Relaxed surfaces of BaMg2 (P63/mmc)

Miller indices refer to the conventional cell with roughly a = 6.7 Å, c = 10.6 Å. A slab's termination, or an adsorbate's site, needn't be the most stable one. Unless it was free, the lattice is the bulk crystal's, which may come from another functional.

A (10-10) slab (8 Ba and 16 Mg atoms), relaxed in r2SCAN:
24
Lattice="6.6788 0 0 0 10.5495 0 0 0 25.44" pbc="T T F"
Ba 0 5.749 7.856
Ba 0 10.075 7.856
Mg 3.339 7.912 8.123
Mg 1.751 2.637 9.134
Mg 4.928 2.637 9.134
Mg 3.339 0.022 9.835
Mg 3.339 5.252 9.835
Mg 1.64 7.912 10.683
Mg 5.039 7.912 10.683
Ba 0 0.601 11.82
Mg 3.339 2.637 11.837
Ba 0 4.673 11.82
Ba 3.339 5.876 13.62
Mg 0 7.912 13.603
Ba 3.339 9.948 13.62
Mg 1.7 2.637 14.757
Mg 4.979 2.637 14.757
Mg 0 5.297 15.605
Mg 0 10.527 15.605
Mg 1.588 7.912 16.306
Mg 5.09 7.912 16.306
Mg 0 2.637 17.317
Ba 3.339 0.474 17.584
Ba 3.339 4.801 17.584

A (0001) slab (8 Ba and 16 Mg atoms), relaxed in r2SCAN:
24
Lattice="6.6788 0 0 0 11.568 0 0 0 26.3495" pbc="T T F"
Mg 0 0.022 8.259
Ba 3.339 1.95 8.456
Ba 0 7.708 8.542
Mg 0 2.049 10.512
Mg 1.721 10.54 10.511
Mg 4.958 10.54 10.511
Mg 1.722 4.867 10.575
Mg 4.957 4.867 10.575
Mg 3.339 7.622 10.557
Ba 3.339 1.864 12.498
Ba 0 7.774 12.525
Mg 0 0.015 13.065
Mg 3.339 5.769 13.284
Ba 3.339 9.578 13.825
Ba 0 3.92 13.851
Mg 1.617 0.917 15.774
Mg 5.061 0.917 15.774
Mg 3.339 3.735 15.838
Mg 1.618 6.812 15.839
Mg 5.061 6.812 15.839
Mg 0 9.73 15.792
Ba 3.339 9.644 17.807
Ba 0 3.834 17.894
Mg 3.339 5.762 18.091

A (10-12) slab (12 Ba and 24 Mg atoms), relaxed in r2SCAN:
36
Lattice="6.6788 0 0 0 15.656 0 0 0 27.0567" pbc="T T F"
Ba 0 3.877 7.977
Mg 1.69 0.389 8.561
Mg 4.989 0.389 8.561
Ba 3.339 12.557 8.617
Mg 0 7.421 9.258
Mg 3.339 2.849 9.759
Mg 0 10.591 9.752
Mg 0 13.792 10.245
Ba 3.339 8.688 10.328
Mg 1.72 5.273 10.956
Mg 4.959 5.273 10.956
Ba 0 1.793 11.484
Ba 3.339 15.2 11.78
Mg 1.676 11.745 12.1
Mg 5.003 11.745 12.1
Ba 0 8.235 12.753
Mg 3.339 3.222 12.933
Mg 3.339 6.389 13.528
Mg 0 14.217 13.528
Mg 3.339 9.557 14.123
Ba 0 4.543 14.303
Mg 1.676 1.034 14.957
Mg 5.003 1.034 14.957
Ba 3.339 13.235 15.276
Ba 0 10.986 15.573
Mg 1.72 7.506 16.1
Mg 4.959 7.506 16.1
Ba 3.339 4.09 16.729
Mg 0 14.642 16.811
Mg 0 2.187 17.305
Mg 3.339 9.929 17.297
Mg 0 5.357 17.799
Ba 3.339 0.222 18.44
Mg 1.69 12.39 18.496
Mg 4.989 12.39 18.496
Ba 0 8.901 19.079

A (11-22) slab (16 Ba and 32 Mg atoms), relaxed in r2SCAN:
48
Lattice="11.568 0 0 0 12.4859 0 0 0 27.086" pbc="T T F"
Mg 4.061 0.302 8.26
Ba 9.522 2.04 8.84
Ba 7.807 8.329 8.886
Ba 2.042 3.264 9.425
Ba 3.723 9.258 9.448
Mg 10.604 5.779 9.536
Mg 0.957 11.932 9.46
Mg 6.724 11.936 9.497
Mg 5.83 2.59 9.552
Mg 5.057 5.629 9.571
Mg 11.441 8.892 9.606
Mg 7.783 4.837 10.708
Mg 9.64 11.161 10.666
Ba 3.829 0.319 11.792
Ba 1.937 6.587 11.82
Mg 11.557 0.918 12.057
Mg 10.67 3.906 12.076
Mg 5.793 7.17 12.13
Mg 6.665 10.159 12.145
Mg 0.97 10.259 12.145
Mg 4.811 3.99 12.178
Ba 7.713 1.386 12.567
Ba 9.587 7.663 12.578
Mg 1.878 3.133 13.514
Mg 3.906 9.336 13.572
Ba 7.765 4.805 14.508
Ba 9.639 11.082 14.519
Mg 4.814 2.209 14.941
Mg 10.687 2.309 14.94
Mg 0.973 8.478 14.908
Mg 11.559 5.298 14.956
Mg 6.682 8.562 15.01
Mg 5.795 11.55 15.029
Ba 3.847 5.881 15.266
Ba 1.955 12.149 15.294
Mg 7.712 1.307 16.42
Mg 9.569 7.631 16.378
Mg 5.911 3.576 17.48
Mg 6.748 6.689 17.55
Mg 0.727 6.839 17.515
Mg 11.522 9.878 17.534
Mg 4.827 0.536 17.626
Mg 10.628 0.532 17.589
Ba 2.061 3.21 17.638
Ba 3.742 9.204 17.661
Ba 9.545 4.139 18.2
Ba 7.83 10.428 18.246
Mg 1.723 12.166 18.826
